Relaxed structures from a DFT study of interstitial H in amorphous In-Zn oxide (In:Zn = 1:3)

They can include metastable forms and reference structures, such as a clean host or a free molecule. Learned potentials proposed many of the starting structures, and made any amorphous part.

A periodic cell (HIn18O81Zn54, net moment 1 μB), relaxed in r2SCAN:
154
Lattice="12.3602 0 0 0 12.3602 0 0 0 12.3602" pbc="T T T"
O 11.136 9.974 0.083
O 4.975 6.96 0.364
O 1.079 7.997 0.422
Zn 3.563 1.544 0.509
Zn 0.687 9.959 0.51
O 2.84 4.904 0.723
O 11.47 3.278 0.931
In 1.17 3.606 0.88
O 6.808 4.32 0.868
O 6.563 0.864 1.016
O 1.567 1.454 1.017
Zn 8.801 3.988 1.029
Zn 11.55 7.072 1.018
O 3.892 11.918 0.958
Zn 2.023 6.543 1.343
Zn 4.05 8.574 1.327
O 8.821 8.616 1.448
Zn 8.418 0.288 1.481
O 9.695 5.623 1.488
O 10.335 12.216 1.458
Zn 5.96 5.894 1.748
Zn 10.875 1.674 1.847
Zn 6.3 2.65 1.787
O 8.91 2.253 1.926
O 0.303 5.624 1.947
Zn 10.363 9.933 1.886
Zn 2.199 12.066 1.921
O 4.399 2.333 1.956
O 1.143 10.53 2.321
Zn 3.648 4.008 2.385
Zn 11.037 4.573 2.419
In 5.452 11.988 2.375
In 7.129 9.209 2.471
O 5.104 9.758 2.526
Zn 8.958 6.91 2.619
O 11.472 8.268 2.553
O 7.499 11.317 2.628
O 2.863 7.697 2.676
O 6.996 7.093 2.886
Zn 1.071 8.624 2.888
O 1.826 3.648 2.95
O 4.808 5.201 3.295
O 11.844 1.703 3.579
Zn 1.424 1.955 3.711
O 2.373 0.297 3.758
O 6.605 2.357 3.823
Zn 1.188 5.304 3.764
O 10.13 10.519 3.777
In 8.62 2.566 3.987
O 10.065 3.97 4.018
Zn 11.041 12.286 4.042
Zn 3.925 6.701 4.188
Zn 1.477 10.924 4.398
O 9.437 7.095 4.541
Zn 8.335 11.191 4.466
O 5.194 12.095 4.493
O 9.318 0.723 4.623
Zn 5.637 3.953 4.597
In 10.845 8.693 4.574
O 7.219 9.352 4.614
O 0.538 9.038 4.793
In 5.134 9.883 4.9
Zn 3.61 0.924 5.076
Zn 11.662 3.03 5.068
O 12.154 4.924 5.05
O 2.23 6.231 5.116
In 7.208 7.236 5.115
O 7.088 5.099 5.181
Zn 10.297 5.502 5.214
O 3.013 9.865 5.162
O 5.098 7.699 5.418
O 0.071 11.914 5.427
Zn 2.045 8.109 5.575
In 6.373 1.123 5.733
O 1.657 2.596 5.722
O 4.605 2.592 5.66
O 7.558 11.704 6.231
Zn 9.527 1.185 6.534
O 7.931 2.446 6.513
O 10.192 9.287 6.521
Zn 0.651 5.654 6.573
O 2.847 0.148 6.74
Zn 11.598 10.652 6.665
In 0.837 1 6.771
O 11.305 2.237 6.846
In 3.135 3.616 6.895
In 7.917 4.739 6.998
O 9.954 5.05 7.103
O 12.016 7.189 7.094
O 5.045 9.975 7.11
O 7.95 7.022 7.193
In 2.973 10.414 7.24
Zn 10.08 7.38 7.346
Zn 8.889 10.546 7.254
O 4.235 5.354 7.397
Zn 4.82 7.954 7.379
O 10.261 11.97 7.425
O 2.712 8.104 7.541
O 0.867 10.292 7.646
O 5.785 0.767 7.835
Zn 6.35 11.203 7.864
O 1.56 4.774 7.995
Zn 0.712 8.348 8.089
Zn 10.663 3.586 8.185
Zn 3.906 0.6 8.36
Zn 2.835 6.3 8.394
Zn 7.285 2.112 8.507
O 3.375 2.479 8.672
O 7.013 4.159 8.733
O 7.71 10.012 8.695
H 7.711 0.294 8.763
O 0.667 0.796 8.914
Zn 5.444 5.373 8.852
O 9.414 2.082 8.995
In 10.878 0.569 9.151
O 5.541 7.385 9.162
O 9.84 7.811 9.247
In 7.665 7.866 9.162
O 3.08 11.293 9.232
In 0.959 11.028 9.627
O 11.282 4.584 9.805
Zn 0.936 4.849 9.87
Zn 1.938 2.015 9.953
O 0.715 8.846 9.978
O 11.176 10.998 9.978
Zn 4.691 2.67 10.165
Zn 10.044 5.99 10.265
O 2.41 6.243 10.33
O 6.639 2.184 10.49
O 5.05 4.537 10.615
In 11.044 8.929 10.59
Zn 7.507 10.625 10.588
O 5.707 11.399 10.649
O 8.105 6.19 10.714
Zn 8.755 1.683 10.877
O 3.545 1.267 10.995
In 7.163 4.326 11.015
O 1.019 3.297 11.08
Zn 2.098 8.028 11.101
Zn 5.393 8.154 11.142
O 11.203 1.202 11.201
O 7.277 8.764 11.168
Zn 11.114 3.265 11.314
In 3.726 11.236 11.277
O 8.513 12.171 11.367
Zn 6.354 0.562 11.525
O 9.074 3.454 11.516
Zn 3.865 5.645 11.629
O 10.579 7.221 11.736
O 3.709 9.112 11.702
O 1.462 11.383 11.664
Zn 10.398 11.714 11.887
Zn 0.508 0.73 12.001
Zn 8.609 7.598 12.134

A periodic cell (HIn18O81Zn54, net moment 1 μB), relaxed in HSE06:
154
Lattice="12.3602 0 0 0 12.3602 0 0 0 12.3602" pbc="T T T"
O 11.121 9.992 0.068
O 4.972 6.957 0.361
O 1.072 8.007 0.419
Zn 3.557 1.527 0.517
Zn 0.67 9.969 0.507
O 2.81 4.905 0.713
O 11.477 3.278 0.928
In 1.166 3.594 0.878
O 6.812 4.321 0.857
O 6.557 0.852 1.034
O 1.563 1.453 1.013
Zn 8.797 3.992 1.013
Zn 11.545 7.084 1.019
O 3.892 11.909 0.972
Zn 1.997 6.541 1.344
Zn 4.044 8.566 1.325
O 10.317 12.225 1.445
Zn 8.41 0.296 1.507
O 9.689 5.626 1.492
O 8.798 8.621 1.452
Zn 6.301 2.648 1.79
Zn 5.962 5.892 1.752
Zn 10.866 1.679 1.855
O 8.905 2.265 1.934
O 4.404 2.366 1.925
Zn 10.345 9.945 1.877
Zn 2.199 12.073 1.932
O 0.29 5.639 1.961
O 1.14 10.538 2.317
Zn 3.634 4.02 2.37
Zn 11.032 4.576 2.411
In 5.458 11.962 2.372
O 11.454 8.292 2.546
In 7.126 9.198 2.493
O 5.112 9.747 2.527
Zn 8.962 6.917 2.627
O 7.492 11.301 2.63
O 2.85 7.694 2.668
O 1.815 3.65 2.939
O 7 7.09 2.898
Zn 1.062 8.637 2.883
O 4.804 5.192 3.296
O 11.841 1.707 3.582
Zn 1.419 1.966 3.726
O 2.374 0.309 3.763
O 6.618 2.367 3.834
Zn 1.173 5.293 3.775
O 10.127 10.533 3.781
In 8.622 2.566 3.985
O 10.05 3.973 4.017
Zn 11.04 12.297 4.075
Zn 3.916 6.691 4.185
Zn 1.479 10.931 4.396
O 9.45 7.107 4.548
Zn 8.331 11.196 4.46
O 5.206 12.089 4.485
O 9.322 0.747 4.637
Zn 5.645 3.956 4.605
In 10.838 8.712 4.558
O 7.198 9.345 4.62
O 0.523 9.04 4.787
In 5.116 9.87 4.888
Zn 3.616 0.912 5.087
Zn 11.626 3.024 5.07
O 12.147 4.906 5.06
O 2.216 6.245 5.108
In 7.204 7.24 5.121
O 7.077 5.119 5.21
Zn 10.295 5.5 5.218
O 3.006 9.867 5.166
O 5.096 7.698 5.409
O 0.084 11.924 5.44
Zn 2.028 8.116 5.578
In 6.377 1.125 5.732
O 1.696 2.581 5.737
O 4.622 2.58 5.673
O 7.578 11.716 6.221
O 7.915 2.449 6.519
O 10.207 9.295 6.507
Zn 9.515 1.189 6.559
Zn 0.653 5.647 6.572
Zn 11.614 10.654 6.67
O 2.851 0.138 6.75
In 0.849 1.006 6.772
O 11.321 2.23 6.848
In 3.153 3.596 6.912
In 7.918 4.757 7.006
O 9.941 5.035 7.099
O 12.024 7.177 7.121
O 5.026 9.971 7.085
O 7.957 7.033 7.194
In 2.97 10.416 7.239
Zn 8.91 10.55 7.265
O 4.232 5.33 7.409
Zn 10.091 7.413 7.353
Zn 4.809 7.958 7.371
O 10.275 11.969 7.429
O 2.711 8.095 7.541
O 0.88 10.285 7.652
O 5.819 0.744 7.836
Zn 6.356 11.178 7.797
O 1.564 4.757 7.994
Zn 0.725 8.346 8.101
Zn 10.66 3.583 8.183
Zn 3.933 0.586 8.357
Zn 2.831 6.283 8.391
Zn 7.244 2.138 8.482
O 3.399 2.464 8.674
O 7.017 4.18 8.731
O 7.701 10.008 8.676
H 7.805 0.227 8.842
O 0.676 0.788 8.904
Zn 5.448 5.384 8.859
O 9.427 2.051 8.967
In 10.901 0.561 9.147
O 5.55 7.39 9.149
In 7.668 7.866 9.158
O 3.086 11.279 9.236
O 9.839 7.835 9.255
In 0.971 11.025 9.624
O 11.28 4.583 9.811
Zn 1.957 2.013 9.943
Zn 0.935 4.839 9.87
O 0.71 8.854 9.985
O 11.196 10.996 9.963
Zn 4.696 2.67 10.181
Zn 10.049 6.003 10.268
O 2.41 6.244 10.33
O 6.649 2.185 10.48
O 5.062 4.536 10.62
In 11.051 8.941 10.59
Zn 7.48 10.621 10.564
O 8.106 6.186 10.703
O 5.696 11.393 10.7
Zn 8.748 1.69 10.829
O 3.554 1.264 10.999
In 7.168 4.33 11.01
O 1.027 3.283 11.08
Zn 2.095 8.029 11.101
Zn 5.393 8.154 11.14
O 7.279 8.758 11.146
O 11.209 1.193 11.189
Zn 11.112 3.255 11.312
In 3.723 11.232 11.284
O 8.5 12.176 11.332
Zn 6.377 0.564 11.533
O 9.068 3.452 11.504
Zn 3.862 5.631 11.631
O 10.575 7.243 11.732
O 3.71 9.115 11.701
O 1.466 11.383 11.653
Zn 10.372 11.729 11.876
Zn 0.516 0.726 11.991
Zn 8.611 7.611 12.123

A periodic cell (HIn18O81Zn54, charge -1), relaxed in r2SCAN:
154
Lattice="12.3602 0 0 0 12.3602 0 0 0 12.3602" pbc="T T T"
O 11.103 10.031 0.094
O 4.997 6.969 0.389
O 1.049 7.995 0.395
Zn 3.568 1.534 0.524
Zn 0.656 9.944 0.518
O 2.8 4.909 0.688
O 11.408 3.31 0.8
In 1.117 3.593 0.813
O 6.773 4.319 0.888
Zn 8.778 3.929 0.967
Zn 11.526 7.077 1.004
O 3.927 11.91 0.973
O 6.586 0.848 1.113
O 1.597 1.45 1.095
Zn 1.981 6.539 1.321
Zn 4.059 8.563 1.333
O 9.607 5.618 1.418
O 8.794 8.581 1.464
Zn 8.422 0.317 1.641
O 10.328 12.218 1.646
Zn 10.871 1.723 1.759
Zn 6.298 2.652 1.818
Zn 5.965 5.883 1.775
O 4.393 2.36 1.947
O 0.259 5.62 1.909
Zn 10.341 9.858 1.905
O 8.911 2.272 1.978
Zn 2.264 12.004 1.957
Zn 3.615 4.029 2.345
Zn 10.98 4.574 2.317
O 1.133 10.521 2.32
In 5.461 11.972 2.424
In 7.133 9.183 2.524
O 5.103 9.737 2.549
Zn 8.946 6.868 2.64
O 11.47 8.238 2.567
O 2.846 7.681 2.652
O 7.493 11.28 2.693
O 1.79 3.659 2.891
O 6.987 7.069 2.93
Zn 1.064 8.615 2.889
O 4.789 5.179 3.298
O 11.864 1.71 3.487
Zn 1.443 1.928 3.601
Zn 1.16 5.301 3.724
O 2.396 0.278 3.772
O 6.6 2.347 3.826
O 10.103 10.445 3.79
Zn 11.015 12.262 3.886
O 10.058 4.011 3.953
In 8.622 2.58 4.053
Zn 3.915 6.686 4.176
Zn 1.458 10.925 4.414
Zn 8.356 11.159 4.52
O 5.186 12.091 4.528
O 9.342 0.695 4.598
Zn 5.64 3.945 4.601
O 9.434 7.09 4.55
In 10.857 8.671 4.627
O 7.21 9.32 4.662
O 0.546 9.037 4.779
Zn 11.661 3.03 4.929
In 5.132 9.865 4.907
O 12.167 4.911 5.036
Zn 3.595 0.971 5.109
O 2.211 6.227 5.081
O 3.012 9.85 5.137
O 7.088 5.077 5.222
Zn 10.316 5.497 5.197
In 7.202 7.202 5.159
O 5.081 7.671 5.411
O 0.017 11.919 5.37
Zn 2.047 8.102 5.558
In 6.403 1.118 5.741
O 1.776 2.553 5.662
O 4.656 2.597 5.709
O 7.562 11.705 6.257
O 8.054 2.47 6.362
Zn 9.62 1.219 6.497
Zn 0.67 5.663 6.544
O 10.184 9.324 6.559
O 2.807 0.118 6.723
In 0.816 1.015 6.699
O 11.374 2.296 6.717
Zn 11.579 10.706 6.676
In 3.14 3.618 6.903
In 7.959 4.625 7.015
O 11.986 7.205 6.985
O 9.974 5.078 7.087
O 5.034 9.929 7.103
O 7.941 6.983 7.221
In 2.972 10.397 7.215
Zn 8.915 10.61 7.321
O 4.224 5.369 7.391
Zn 10.057 7.365 7.354
Zn 4.798 7.914 7.368
O 2.691 8.086 7.519
O 10.272 12.049 7.474
O 0.87 10.264 7.6
O 5.697 0.701 7.795
Zn 6.326 11.177 7.837
O 1.542 4.775 7.986
Zn 0.667 8.333 8.043
Zn 10.926 3.725 8.115
Zn 3.83 0.599 8.351
Zn 2.821 6.299 8.392
Zn 6.869 2.033 8.646
O 3.336 2.478 8.686
O 6.94 4.051 8.702
O 7.695 10.049 8.713
Zn 5.449 5.37 8.836
O 0.729 0.731 8.855
H 8.146 1.019 8.962
O 5.537 7.383 9.156
O 9.817 7.835 9.245
In 7.655 7.885 9.155
O 3.117 11.241 9.219
In 10.991 0.51 9.25
O 10.236 2.389 9.347
In 1.007 10.964 9.6
O 11.371 4.805 9.812
Zn 1.841 2 9.917
Zn 0.951 4.945 9.925
O 0.708 8.784 9.939
O 11.243 10.898 9.861
Zn 4.498 2.719 10.287
Zn 10.016 6.029 10.277
O 2.431 6.275 10.328
Zn 8.67 1.681 10.483
O 6.369 2.23 10.646
O 4.992 4.594 10.598
In 11.037 8.945 10.594
Zn 7.534 10.639 10.61
O 8.072 6.157 10.704
O 5.74 11.427 10.711
O 3.391 1.23 11.021
O 0.993 3.309 11.035
In 7.088 4.301 11.044
Zn 11.04 3.169 11.111
Zn 2.102 8.058 11.092
Zn 5.402 8.151 11.142
O 7.278 8.76 11.163
In 3.759 11.232 11.277
O 11.349 0.995 11.368
O 8.524 12.2 11.364
O 8.94 3.333 11.475
Zn 6.451 0.561 11.615
Zn 3.862 5.702 11.65
O 3.727 9.1 11.704
O 1.533 11.263 11.652
O 10.532 7.278 11.753
Zn 10.34 11.782 12.041
Zn 0.659 0.605 12.074
Zn 8.567 7.564 12.148

A periodic cell (HIn18O81Zn54, charge -1), relaxed in HSE06:
154
Lattice="12.3602 0 0 0 12.3602 0 0 0 12.3602" pbc="T T T"
O 11.091 10.048 0.078
O 4.993 6.961 0.382
O 1.043 8 0.393
Zn 3.562 1.512 0.532
Zn 0.643 9.947 0.514
O 2.774 4.906 0.677
O 11.42 3.305 0.813
In 1.117 3.577 0.815
O 6.786 4.324 0.879
Zn 8.783 3.945 0.959
Zn 11.514 7.077 1.009
O 3.923 11.897 0.986
O 6.58 0.834 1.128
O 1.595 1.446 1.088
Zn 1.958 6.535 1.319
Zn 4.054 8.551 1.328
O 9.625 5.625 1.438
O 8.771 8.587 1.467
O 10.307 12.228 1.637
Zn 8.412 0.33 1.681
Zn 10.859 1.729 1.782
Zn 6.305 2.65 1.816
Zn 5.968 5.881 1.777
O 4.403 2.391 1.911
O 0.254 5.633 1.929
Zn 10.325 9.866 1.895
O 8.902 2.291 1.989
Zn 2.258 12.012 1.968
Zn 3.606 4.036 2.329
Zn 10.987 4.571 2.33
O 1.128 10.527 2.315
In 5.465 11.942 2.416
In 7.129 9.171 2.542
O 5.111 9.723 2.548
Zn 8.951 6.879 2.647
O 2.834 7.676 2.642
O 11.452 8.258 2.559
O 7.484 11.263 2.694
O 1.786 3.657 2.884
O 6.993 7.066 2.941
Zn 1.054 8.624 2.881
O 4.784 5.175 3.296
O 11.861 1.714 3.501
Zn 1.438 1.94 3.626
Zn 1.154 5.289 3.735
O 2.39 0.287 3.778
O 6.608 2.357 3.834
O 10.101 10.459 3.789
Zn 11.015 12.272 3.916
O 10.049 4.008 3.968
In 8.619 2.587 4.059
Zn 3.909 6.68 4.174
Zn 1.455 10.927 4.415
Zn 8.351 11.16 4.512
O 5.196 12.081 4.513
O 9.339 0.713 4.597
Zn 5.641 3.949 4.606
O 9.449 7.103 4.559
In 10.85 8.691 4.61
O 7.191 9.313 4.666
O 0.532 9.034 4.772
Zn 11.637 3.028 4.95
In 5.117 9.854 4.898
O 12.162 4.902 5.043
Zn 3.602 0.948 5.116
O 2.202 6.241 5.076
O 3.007 9.851 5.142
O 7.075 5.093 5.245
Zn 10.315 5.498 5.208
In 7.201 7.205 5.166
O 5.081 7.672 5.407
O 0.026 11.923 5.387
Zn 2.033 8.11 5.564
In 6.402 1.123 5.729
O 1.782 2.547 5.685
O 4.655 2.587 5.706
O 7.577 11.722 6.244
O 8.039 2.473 6.356
Zn 9.605 1.212 6.506
Zn 0.675 5.665 6.541
O 10.194 9.333 6.543
O 2.803 0.11 6.729
In 0.819 1.016 6.705
O 11.375 2.281 6.728
Zn 11.59 10.708 6.692
In 3.149 3.596 6.917
In 7.958 4.629 7.013
O 11.992 7.198 7.012
O 9.96 5.059 7.089
O 5.02 9.936 7.082
O 7.949 6.997 7.217
In 2.97 10.4 7.213
Zn 8.928 10.614 7.331
O 4.221 5.337 7.4
Zn 10.063 7.399 7.357
Zn 4.791 7.928 7.365
O 2.694 8.077 7.521
O 10.278 12.05 7.486
O 0.885 10.258 7.605
O 5.702 0.697 7.774
Zn 6.335 11.172 7.785
O 1.545 4.764 7.983
Zn 10.914 3.719 8.126
Zn 0.681 8.331 8.056
Zn 3.84 0.586 8.349
Zn 2.825 6.28 8.389
Zn 6.879 2.034 8.623
O 3.355 2.467 8.688
O 6.949 4.056 8.692
O 7.682 10.043 8.691
Zn 5.458 5.368 8.835
O 0.739 0.726 8.851
H 8.172 1.031 8.92
O 5.547 7.38 9.141
In 7.657 7.882 9.148
O 3.12 11.229 9.221
In 11.011 0.504 9.252
O 9.815 7.857 9.252
O 10.253 2.37 9.356
In 1.018 10.958 9.598
O 11.368 4.805 9.822
O 11.265 10.892 9.838
Zn 1.86 2.001 9.914
Zn 0.95 4.933 9.921
O 0.706 8.79 9.949
Zn 4.523 2.706 10.29
Zn 10.02 6.045 10.28
O 2.435 6.272 10.327
Zn 8.679 1.693 10.479
O 6.399 2.225 10.634
O 5.011 4.584 10.601
In 11.044 8.957 10.592
Zn 7.507 10.642 10.58
O 8.069 6.157 10.691
O 5.727 11.425 10.752
O 3.404 1.228 11.022
O 0.997 3.298 11.039
In 7.099 4.301 11.037
Zn 11.05 3.165 11.113
Zn 2.1 8.053 11.092
Zn 5.402 8.148 11.136
O 7.276 8.759 11.14
In 3.755 11.227 11.282
O 8.516 12.203 11.326
O 11.354 0.981 11.363
O 8.947 3.35 11.469
Zn 6.475 0.562 11.622
Zn 3.862 5.678 11.647
O 1.539 11.258 11.643
O 3.729 9.1 11.701
O 10.525 7.302 11.75
Zn 10.313 11.8 12.043
Zn 0.661 0.592 12.071
Zn 8.567 7.588 12.131

A periodic cell (HIn18O81Zn54, charge +1), relaxed in r2SCAN:
154
Lattice="12.3602 0 0 0 12.3602 0 0 0 12.3602" pbc="T T T"
O 11.121 10.001 0.098
O 4.987 6.949 0.373
O 1.089 8.003 0.43
Zn 3.585 1.521 0.514
Zn 0.681 9.97 0.5
O 2.85 4.876 0.729
O 11.46 3.276 0.946
In 1.169 3.583 0.891
O 6.792 4.268 0.853
O 3.915 11.884 0.931
O 6.569 0.795 0.973
O 1.596 1.436 1.024
Zn 8.787 3.969 1.04
Zn 11.574 7.071 1.006
Zn 2.025 6.516 1.335
Zn 4.001 8.552 1.305
O 8.804 8.585 1.449
O 9.671 5.622 1.456
O 10.29 12.268 1.495
Zn 8.396 0.308 1.566
Zn 5.953 5.829 1.742
Zn 6.332 2.583 1.79
Zn 10.81 1.725 1.911
O 0.309 5.618 1.945
Zn 10.354 9.879 1.886
Zn 2.222 12.033 1.909
O 4.426 2.29 1.969
O 8.835 2.292 2.051
O 1.141 10.518 2.313
Zn 3.666 3.97 2.377
Zn 11.03 4.603 2.405
In 7.03 9.091 2.369
In 5.452 11.939 2.375
O 5.057 9.718 2.513
Zn 9.011 6.912 2.641
O 11.448 8.242 2.568
O 7.484 11.213 2.563
O 2.856 7.663 2.677
O 7.014 7.007 2.872
Zn 1.069 8.611 2.864
O 1.84 3.636 2.951
O 4.817 5.154 3.322
O 11.867 1.704 3.582
O 2.377 0.266 3.749
Zn 1.442 1.932 3.686
Zn 1.203 5.287 3.769
O 10.178 10.537 3.764
O 6.573 2.268 3.852
O 10.104 4.014 4.03
In 8.51 2.802 4.107
Zn 11.077 12.295 4.051
Zn 3.92 6.669 4.181
Zn 8.324 10.804 4.326
Zn 1.469 10.914 4.405
O 5.173 12.033 4.492
Zn 5.603 3.885 4.62
O 9.449 7.108 4.564
In 10.889 8.692 4.618
O 7.158 9.241 4.552
O 9.501 1.004 4.764
O 0.568 9.044 4.764
In 5.121 9.848 4.921
Zn 3.599 0.921 5.063
Zn 11.692 3.034 5.054
O 12.188 4.922 5.072
O 7.177 4.972 5.132
O 2.239 6.215 5.129
In 7.193 7.144 5.081
H 8.808 0.366 5.153
Zn 10.352 5.534 5.25
O 3.019 9.843 5.168
O 5.1 7.653 5.427
O 0.069 11.916 5.454
Zn 2.054 8.094 5.56
O 4.616 2.545 5.722
O 1.703 2.572 5.708
In 6.347 1.029 5.754
O 7.817 11.836 5.875
O 7.881 2.467 6.527
O 10.106 9.374 6.499
Zn 0.655 5.696 6.587
O 2.858 0.129 6.73
Zn 11.527 10.716 6.72
In 0.859 1.003 6.783
Zn 9.598 1.455 6.806
O 11.411 2.334 6.895
In 3.12 3.628 6.902
In 7.934 4.755 7.033
O 11.967 7.252 6.986
O 9.965 5.059 7.124
O 7.919 7.007 7.173
O 5.043 9.958 7.156
In 2.953 10.397 7.233
Zn 8.763 10.696 7.22
Zn 10.034 7.474 7.316
O 4.224 5.361 7.409
Zn 4.804 7.926 7.38
O 2.685 8.098 7.541
O 10.218 12.049 7.453
O 0.838 10.3 7.635
O 5.894 0.647 7.862
O 1.536 4.788 8.012
Zn 0.671 8.356 8.057
Zn 10.792 3.673 8.21
Zn 3.948 0.635 8.283
Zn 2.818 6.309 8.408
Zn 6.031 11.081 8.418
Zn 7.172 2.154 8.471
O 3.393 2.475 8.675
O 6.995 4.186 8.748
O 7.7 10.042 8.691
O 0.685 0.779 8.926
O 9.405 2.054 8.927
Zn 5.42 5.377 8.875
In 10.9 0.553 9.207
O 5.546 7.389 9.173
O 9.834 7.819 9.236
In 7.665 7.87 9.151
O 3.111 11.29 9.21
In 0.977 11.009 9.619
O 11.31 4.599 9.859
Zn 0.973 4.834 9.917
Zn 1.96 1.981 9.957
O 0.709 8.821 9.958
O 11.199 10.982 9.981
Zn 4.686 2.659 10.196
Zn 10.057 6.009 10.252
O 2.426 6.233 10.35
O 6.645 2.135 10.448
O 5.745 11.343 10.484
O 5.056 4.517 10.632
In 11.042 8.944 10.593
Zn 7.636 10.566 10.64
O 8.119 6.178 10.71
Zn 8.732 1.689 10.796
O 3.577 1.228 10.998
In 7.17 4.316 11.015
O 1.041 3.261 11.093
Zn 2.092 8.025 11.094
Zn 5.396 8.129 11.142
O 11.213 1.195 11.229
O 7.292 8.746 11.18
Zn 11.105 3.257 11.342
In 3.737 11.231 11.252
O 8.536 12.167 11.274
Zn 6.402 0.489 11.473
O 9.065 3.418 11.525
Zn 3.875 5.631 11.645
O 10.599 7.234 11.729
O 3.719 9.109 11.684
O 1.476 11.374 11.651
Zn 10.388 11.751 11.943
Zn 0.531 0.727 12.007
Zn 8.626 7.539 12.146

A periodic cell (HIn18O81Zn54, charge +1), relaxed in HSE06:
154
Lattice="12.3602 0 0 0 12.3602 0 0 0 12.3602" pbc="T T T"
O 11.112 10.018 0.083
O 4.989 6.946 0.371
O 1.089 8.008 0.425
Zn 3.583 1.503 0.524
Zn 0.67 9.972 0.499
O 2.829 4.874 0.723
O 6.799 4.271 0.844
O 11.469 3.274 0.944
In 1.169 3.572 0.886
O 3.92 11.87 0.935
O 6.557 0.782 0.974
O 1.6 1.435 1.028
Zn 8.787 3.971 1.022
Zn 11.572 7.081 1.011
Zn 2.004 6.511 1.337
Zn 4.001 8.542 1.304
O 9.67 5.619 1.47
O 8.783 8.584 1.456
O 10.272 12.265 1.481
Zn 8.385 0.303 1.563
Zn 6.333 2.579 1.783
Zn 5.957 5.827 1.751
Zn 10.812 1.715 1.898
O 4.435 2.316 1.948
Zn 10.336 9.889 1.874
Zn 2.231 12.033 1.923
O 8.836 2.289 2.039
O 0.3 5.63 1.956
O 1.145 10.521 2.308
Zn 3.652 3.974 2.372
Zn 11.03 4.601 2.402
In 7.029 9.078 2.395
In 5.458 11.907 2.364
O 5.068 9.705 2.509
O 11.436 8.266 2.56
O 7.476 11.198 2.554
Zn 9.009 6.913 2.65
O 2.848 7.657 2.67
O 1.826 3.634 2.937
O 7.016 7.006 2.892
Zn 1.065 8.619 2.861
O 4.813 5.144 3.324
O 11.85 1.704 3.583
Zn 1.425 1.938 3.692
O 2.371 0.277 3.754
Zn 1.194 5.276 3.777
O 10.166 10.55 3.763
O 6.598 2.282 3.865
O 10.081 4.016 4.03
In 8.535 2.764 4.08
Zn 11.069 12.301 4.084
Zn 3.919 6.661 4.183
Zn 8.309 10.813 4.322
Zn 1.469 10.917 4.406
O 5.18 12.027 4.474
Zn 5.622 3.893 4.633
O 9.463 7.121 4.572
In 10.88 8.714 4.598
O 7.144 9.244 4.562
O 9.496 1.009 4.802
O 0.553 9.04 4.76
In 5.109 9.845 4.922
Zn 3.595 0.918 5.072
Zn 11.653 3.033 5.056
O 12.177 4.911 5.068
O 2.231 6.224 5.122
In 7.194 7.153 5.098
H 8.806 0.373 5.196
O 7.158 5.005 5.179
O 3.015 9.841 5.171
Zn 10.342 5.532 5.259
O 5.103 7.659 5.425
O 0.074 11.921 5.465
Zn 2.039 8.096 5.562
In 6.347 1.025 5.74
O 4.633 2.537 5.726
O 1.745 2.558 5.716
O 7.822 11.849 5.87
O 10.119 9.388 6.481
O 7.855 2.449 6.575
Zn 0.647 5.682 6.582
O 2.843 0.114 6.729
Zn 11.535 10.726 6.736
In 0.862 1.013 6.775
Zn 9.594 1.468 6.852
O 11.433 2.325 6.885
In 3.136 3.612 6.915
In 7.941 4.76 7.045
O 11.97 7.236 7.018
O 9.959 5.02 7.118
O 5.022 9.963 7.146
O 7.941 7.016 7.181
In 2.944 10.396 7.228
Zn 8.773 10.706 7.22
Zn 10.045 7.521 7.324
O 4.22 5.336 7.422
Zn 4.795 7.941 7.377
O 2.684 8.089 7.541
O 10.222 12.051 7.475
O 0.847 10.291 7.642
O 5.859 0.628 7.836
O 1.538 4.775 8.008
Zn 0.682 8.352 8.066
Zn 10.792 3.663 8.228
Zn 3.924 0.622 8.282
Zn 7.044 2.181 8.432
Zn 2.813 6.292 8.4
Zn 6.018 11.072 8.411
O 3.409 2.47 8.679
O 6.987 4.2 8.744
O 7.688 10.039 8.672
O 0.71 0.768 8.914
O 9.523 2.075 8.935
Zn 5.422 5.393 8.882
In 7.673 7.872 9.149
In 10.949 0.545 9.211
O 5.56 7.396 9.162
O 9.836 7.846 9.249
O 3.114 11.272 9.213
In 0.993 10.998 9.619
O 11.319 4.609 9.876
Zn 0.976 4.834 9.919
Zn 1.972 1.984 9.951
O 0.71 8.823 9.965
O 11.226 10.975 9.967
Zn 4.68 2.667 10.218
Zn 10.067 6.025 10.259
O 2.435 6.234 10.348
O 6.651 2.132 10.419
O 5.738 11.344 10.486
O 5.072 4.517 10.639
In 11.056 8.951 10.597
Zn 7.628 10.57 10.611
Zn 8.726 1.706 10.722
O 8.121 6.177 10.697
O 3.589 1.225 11.003
In 7.177 4.324 11.009
O 1.056 3.255 11.094
Zn 2.097 8.025 11.093
Zn 5.405 8.13 11.141
O 11.239 1.179 11.233
O 7.3 8.747 11.161
O 8.527 12.181 11.238
Zn 11.101 3.244 11.338
In 3.742 11.225 11.252
Zn 6.422 0.491 11.465
O 9.055 3.416 11.512
O 1.489 11.365 11.642
Zn 3.875 5.619 11.651
O 10.594 7.255 11.732
O 3.73 9.112 11.68
Zn 10.371 11.767 11.929
Zn 0.552 0.711 12.009
Zn 8.628 7.557 12.135
